Relaxed structures from a DFT study of the reaction Si2H6(g) → Si2H5* + H* (dissociative adsorption) at neighbouring atoms of two dimers in one row (bare Si and bare Si) on clean Si(001)-2×1

They can include metastable forms and reference structures, such as a clean host or a free molecule. Learned potentials proposed many of the starting structures, and made any amorphous part.

A slab (H38Si114), relaxed in r2SCAN+rVV10 with the first 64 atoms held:
152
Lattice="15.3748 0 0 0 15.3748 0 0 0 27.5" pbc="T T F"
H 1.922 0.789 6
H 5.766 0.789 6
H 9.609 0.789 6
H 13.453 0.789 6
H 1.922 3.055 6
H 5.766 3.055 6
H 9.609 3.055 6
H 13.453 3.055 6
H 1.922 4.633 6
H 5.766 4.633 6
H 9.609 4.633 6
H 13.453 4.633 6
H 1.922 6.899 6
H 5.766 6.899 6
H 9.609 6.899 6
H 13.453 6.899 6
H 1.922 8.476 6
H 5.766 8.476 6
H 9.609 8.476 6
H 13.453 8.476 6
H 1.922 10.742 6
H 5.766 10.742 6
H 9.609 10.742 6
H 13.453 10.742 6
H 1.922 12.32 6
H 5.766 12.32 6
H 9.609 12.32 6
H 13.453 12.32 6
H 1.922 14.586 6
H 5.766 14.586 6
H 9.609 14.586 6
H 13.453 14.586 6
Si 1.922 1.922 6.968
Si 5.766 1.922 6.968
Si 9.609 1.922 6.968
Si 13.453 1.922 6.968
Si 1.922 5.766 6.968
Si 5.766 5.766 6.968
Si 9.609 5.766 6.968
Si 13.453 5.766 6.968
Si 1.922 9.609 6.968
Si 5.766 9.609 6.968
Si 9.609 9.609 6.968
Si 13.453 9.609 6.968
Si 1.922 13.453 6.968
Si 5.766 13.453 6.968
Si 9.609 13.453 6.968
Si 13.453 13.453 6.968
Si 0 1.922 8.327
Si 3.844 1.922 8.327
Si 7.687 1.922 8.327
Si 11.531 1.922 8.327
Si 0 5.766 8.327
Si 3.844 5.766 8.327
Si 7.687 5.766 8.327
Si 11.531 5.766 8.327
Si 0 9.609 8.327
Si 3.844 9.609 8.327
Si 7.687 9.609 8.327
Si 11.531 9.609 8.327
Si 0 13.453 8.327
Si 3.844 13.453 8.327
Si 7.687 13.453 8.327
Si 11.531 13.453 8.327
Si 3.859 0 9.684
Si 7.622 0 9.681
Si 11.548 0 9.687
Si 15.313 0 9.685
Si 3.905 3.844 9.683
Si 7.671 3.844 9.685
Si 11.598 3.843 9.682
Si 15.36 3.842 9.686
Si 3.859 7.687 9.683
Si 7.623 7.687 9.68
Si 11.55 7.688 9.683
Si 15.31 7.687 9.68
Si 3.903 11.53 9.684
Si 7.67 11.53 9.687
Si 11.595 11.531 9.683
Si 15.357 11.533 9.684
Si 1.893 0.001 10.945
Si 9.576 0.001 10.939
Si 1.951 3.846 10.947
Si 9.643 3.844 10.938
Si 1.889 7.687 10.936
Si 9.58 7.69 10.934
Si 1.947 11.531 10.943
Si 9.64 11.531 10.942
Si 5.735 -0.001 11.14
Si 13.425 -0.001 11.145
Si 5.792 3.846 11.14
Si 13.484 3.841 11.143
Si 5.737 7.687 11.138
Si 13.425 7.687 11.14
Si 5.791 11.527 11.142
Si 13.482 11.532 11.143
Si 1.926 1.923 12.272
Si 9.608 1.923 12.267
Si 1.925 5.769 12.266
Si 9.618 5.77 12.259
Si 1.917 9.609 12.259
Si 9.61 9.606 12.268
Si 1.924 13.453 12.271
Si 9.608 13.454 12.268
Si 5.763 1.923 12.546
Si 5.763 5.769 12.547
Si 13.466 5.764 12.547
Si 13.464 9.609 12.549
Si 5.762 13.45 12.547
Si 13.455 1.92 12.556
Si 5.759 9.604 12.551
Si 13.456 13.453 12.555
Si 0.111 1.816 13.806
Si 7.788 1.814 13.799
Si 3.743 2.033 13.809
Si 11.422 2.027 13.807
Si 3.725 5.677 13.785
Si 11.436 5.654 13.796
Si 0.115 5.89 13.804
Si 7.8 5.873 13.784
Si 0.114 9.484 13.806
Si 7.79 9.499 13.801
Si 3.713 9.699 13.776
Si 11.433 9.718 13.798
Si 3.741 13.339 13.807
Si 11.423 13.351 13.805
Si 0.112 13.554 13.809
Si 7.788 13.559 13.8
Si 2.87 -0.001 14.542
Si 10.525 0.001 14.538
Si 8.671 3.843 14.529
Si 0.987 3.855 14.523
Si 10.564 7.685 14.53
Si 0.994 11.516 14.527
Si 8.673 11.53 14.533
Si 2.913 7.689 14.694
Si 3.209 3.862 15.242
Si 8.336 7.679 15.246
Si 3.217 11.511 15.244
Si 0.647 -0.002 15.255
Si 8.298 0 15.262
Si 10.892 3.846 15.257
Si 0.591 7.685 15.316
Si 10.896 11.531 15.256
H 5.556 8.895 16.288
H 6.223 5.185 16.361
H 3.52 7.591 16.371
Si 4.826 7.939 17.148
Si 5.882 5.902 17.614
H 4.289 8.625 18.349
H 4.948 5.09 18.43
H 7.108 6.198 18.395

A slab (H38Si114), relaxed in r2SCAN+rVV10 with the first 64 atoms held:
152
Lattice="15.3748 0 0 0 15.3748 0 0 0 27.5" pbc="T T F"
H 1.922 0.789 6
H 5.766 0.789 6
H 9.609 0.789 6
H 13.453 0.789 6
H 1.922 3.055 6
H 5.766 3.055 6
H 9.609 3.055 6
H 13.453 3.055 6
H 1.922 4.633 6
H 5.766 4.633 6
H 9.609 4.633 6
H 13.453 4.633 6
H 1.922 6.899 6
H 5.766 6.899 6
H 9.609 6.899 6
H 13.453 6.899 6
H 1.922 8.476 6
H 5.766 8.476 6
H 9.609 8.476 6
H 13.453 8.476 6
H 1.922 10.742 6
H 5.766 10.742 6
H 9.609 10.742 6
H 13.453 10.742 6
H 1.922 12.32 6
H 5.766 12.32 6
H 9.609 12.32 6
H 13.453 12.32 6
H 1.922 14.586 6
H 5.766 14.586 6
H 9.609 14.586 6
H 13.453 14.586 6
Si 1.922 1.922 6.968
Si 5.766 1.922 6.968
Si 9.609 1.922 6.968
Si 13.453 1.922 6.968
Si 1.922 5.766 6.968
Si 5.766 5.766 6.968
Si 9.609 5.766 6.968
Si 13.453 5.766 6.968
Si 1.922 9.609 6.968
Si 5.766 9.609 6.968
Si 9.609 9.609 6.968
Si 13.453 9.609 6.968
Si 1.922 13.453 6.968
Si 5.766 13.453 6.968
Si 9.609 13.453 6.968
Si 13.453 13.453 6.968
Si 0 1.922 8.327
Si 3.844 1.922 8.327
Si 7.687 1.922 8.327
Si 11.531 1.922 8.327
Si 0 5.766 8.327
Si 3.844 5.766 8.327
Si 7.687 5.766 8.327
Si 11.531 5.766 8.327
Si 0 9.609 8.327
Si 3.844 9.609 8.327
Si 7.687 9.609 8.327
Si 11.531 9.609 8.327
Si 0 13.453 8.327
Si 3.844 13.453 8.327
Si 7.687 13.453 8.327
Si 11.531 13.453 8.327
Si 3.863 0 9.687
Si 7.627 -0.001 9.685
Si 11.547 0.002 9.683
Si 15.311 0 9.682
Si 3.909 3.844 9.683
Si 7.67 3.844 9.686
Si 11.593 3.844 9.682
Si 15.359 3.844 9.685
Si 3.861 7.687 9.687
Si 7.626 7.688 9.685
Si 11.544 7.686 9.684
Si 15.309 7.687 9.68
Si 3.909 11.531 9.681
Si 7.672 11.531 9.685
Si 11.595 11.531 9.679
Si 15.357 11.532 9.682
Si 1.892 -0.001 10.941
Si 9.583 0 10.944
Si 1.954 3.844 10.941
Si 9.638 3.845 10.943
Si 1.888 7.686 10.938
Si 9.58 7.69 10.948
Si 1.952 11.534 10.934
Si 9.643 11.532 10.938
Si 5.74 -0.001 11.147
Si 13.423 -0.001 11.138
Si 5.794 3.844 11.146
Si 13.48 3.843 11.139
Si 5.739 7.687 11.146
Si 13.421 7.687 11.137
Si 5.793 11.531 11.141
Si 13.48 11.532 11.137
Si 1.921 1.921 12.268
Si 9.609 1.924 12.269
Si 1.921 5.766 12.269
Si 9.61 5.766 12.273
Si 1.914 9.613 12.257
Si 9.609 9.613 12.268
Si 1.923 13.45 12.268
Si 9.618 13.453 12.263
Si 13.449 1.92 12.547
Si 13.449 5.766 12.544
Si 13.44 9.609 12.541
Si 13.443 13.453 12.544
Si 5.767 1.922 12.557
Si 5.766 5.765 12.558
Si 5.767 9.611 12.553
Si 5.773 13.449 12.555
Si 0.101 1.81 13.799
Si 7.796 1.814 13.81
Si 3.734 2.029 13.807
Si 11.424 2.024 13.803
Si 3.735 5.657 13.809
Si 11.428 5.662 13.804
Si 0.1 5.871 13.799
Si 7.796 5.872 13.812
Si 0.093 9.497 13.789
Si 7.809 9.521 13.787
Si 3.727 9.714 13.788
Si 11.422 9.734 13.806
Si 3.739 13.346 13.805
Si 11.424 13.331 13.809
Si 7.82 13.544 13.779
Si 0.097 13.56 13.793
Si 2.845 -0.001 14.535
Si 0.976 3.841 14.538
Si 8.69 3.843 14.542
Si 2.842 7.687 14.533
Si 10.552 7.7 14.524
Si 0.963 11.527 14.527
Si 10.544 15.363 14.529
Si 8.623 11.532 14.695
Si 8.33 7.704 15.242
Si 3.19 11.523 15.246
Si 8.321 15.357 15.243
Si 3.2 3.842 15.264
Si 10.915 3.843 15.26
Si 0.616 7.689 15.255
Si 10.945 11.531 15.316
Si 0.62 15.369 15.26
H 5.976 12.731 16.295
H 5.326 9.016 16.352
H 8.014 11.431 16.372
Si 6.708 11.773 17.151
Si 5.656 9.732 17.608
H 6.589 8.922 18.428
H 4.425 10.024 18.382
H 7.245 12.455 18.355

A slab (H38Si114), relaxed in r2SCAN+rVV10 with the first 64 atoms held:
152
Lattice="15.3748 0 0 0 15.3748 0 0 0 27.5" pbc="T T F"
H 1.922 0.789 6
H 5.766 0.789 6
H 9.609 0.789 6
H 13.453 0.789 6
H 1.922 3.055 6
H 5.766 3.055 6
H 9.609 3.055 6
H 13.453 3.055 6
H 1.922 4.633 6
H 5.766 4.633 6
H 9.609 4.633 6
H 13.453 4.633 6
H 1.922 6.899 6
H 5.766 6.899 6
H 9.609 6.899 6
H 13.453 6.899 6
H 1.922 8.476 6
H 5.766 8.476 6
H 9.609 8.476 6
H 13.453 8.476 6
H 1.922 10.742 6
H 5.766 10.742 6
H 9.609 10.742 6
H 13.453 10.742 6
H 1.922 12.32 6
H 5.766 12.32 6
H 9.609 12.32 6
H 13.453 12.32 6
H 1.922 14.586 6
H 5.766 14.586 6
H 9.609 14.586 6
H 13.453 14.586 6
Si 1.922 1.922 6.968
Si 5.766 1.922 6.968
Si 9.609 1.922 6.968
Si 13.453 1.922 6.968
Si 1.922 5.766 6.968
Si 5.766 5.766 6.968
Si 9.609 5.766 6.968
Si 13.453 5.766 6.968
Si 1.922 9.609 6.968
Si 5.766 9.609 6.968
Si 9.609 9.609 6.968
Si 13.453 9.609 6.968
Si 1.922 13.453 6.968
Si 5.766 13.453 6.968
Si 9.609 13.453 6.968
Si 13.453 13.453 6.968
Si 0 1.922 8.327
Si 3.844 1.922 8.327
Si 7.687 1.922 8.327
Si 11.531 1.922 8.327
Si 0 5.766 8.327
Si 3.844 5.766 8.327
Si 7.687 5.766 8.327
Si 11.531 5.766 8.327
Si 0 9.609 8.327
Si 3.844 9.609 8.327
Si 7.687 9.609 8.327
Si 11.531 9.609 8.327
Si 0 13.453 8.327
Si 3.844 13.453 8.327
Si 7.687 13.453 8.327
Si 11.531 13.453 8.327
Si 3.862 0 9.688
Si 7.624 0 9.682
Si 11.545 0 9.685
Si 15.312 0 9.682
Si 3.904 3.842 9.68
Si 7.673 3.841 9.684
Si 11.588 3.844 9.689
Si 15.351 3.845 9.688
Si 3.86 7.687 9.685
Si 7.637 7.687 9.679
Si 11.562 7.686 9.676
Si 15.312 7.687 9.68
Si 3.902 11.533 9.679
Si 7.673 11.533 9.684
Si 11.587 11.531 9.688
Si 15.347 11.531 9.687
Si 1.891 0.001 10.943
Si 1.95 3.845 10.939
Si 1.891 7.688 10.942
Si 9.598 7.684 10.928
Si 1.946 11.536 10.934
Si 9.576 15.373 10.942
Si 9.631 3.839 10.957
Si 9.632 11.532 10.956
Si 5.741 -0.001 11.147
Si 13.425 0.001 11.138
Si 5.793 3.834 11.133
Si 5.748 7.687 11.129
Si 13.434 7.686 11.142
Si 5.792 11.538 11.133
Si 13.475 3.851 11.152
Si 13.472 11.523 11.151
Si 1.926 1.925 12.268
Si 9.608 1.912 12.278
Si 1.923 5.766 12.271
Si 9.674 5.773 12.262
Si 1.917 9.617 12.261
Si 9.679 9.596 12.256
Si 1.925 13.452 12.269
Si 9.608 13.458 12.279
Si 13.457 1.92 12.548
Si 5.753 5.763 12.529
Si 5.753 9.611 12.529
Si 13.451 13.456 12.545
Si 5.772 1.922 12.559
Si 13.437 5.773 12.563
Si 13.431 9.6 12.561
Si 5.77 13.45 12.557
Si 7.8 5.766 13.748
Si 7.808 9.597 13.736
Si 0.11 1.819 13.802
Si 7.798 1.799 13.823
Si 3.741 2.031 13.806
Si 11.433 2.014 13.806
Si 3.741 5.656 13.805
Si 11.414 5.8 13.827
Si 0.102 5.877 13.801
Si 0.096 9.498 13.792
Si 11.411 9.57 13.829
Si 3.731 9.725 13.791
Si 3.74 13.347 13.808
Si 11.432 13.356 13.808
Si 0.102 13.565 13.797
Si 7.795 13.571 13.822
Si 2.855 0.002 14.537
Si 8.756 3.795 14.536
Si 0.991 3.851 14.539
Si 2.863 7.691 14.53
Si 0.968 11.529 14.524
Si 8.753 11.572 14.525
Si 10.536 15.373 14.552
Si 8.79 7.681 14.693
Si 10.961 3.883 15.189
Si 10.955 11.487 15.191
Si 0.631 0.002 15.258
Si 3.219 3.844 15.268
Si 0.641 7.692 15.254
Si 11.067 7.682 15.257
Si 3.194 11.53 15.257
Si 8.309 15.371 15.289
H 7.84 7.563 16.258
H 6.087 10.731 16.333
H 4.698 8.786 16.828
Si 5.784 9.67 17.323
Si 7.722 8.379 17.57
H 8.97 9.165 17.67
H 7.675 7.312 18.599
H 5.417 10.269 18.628
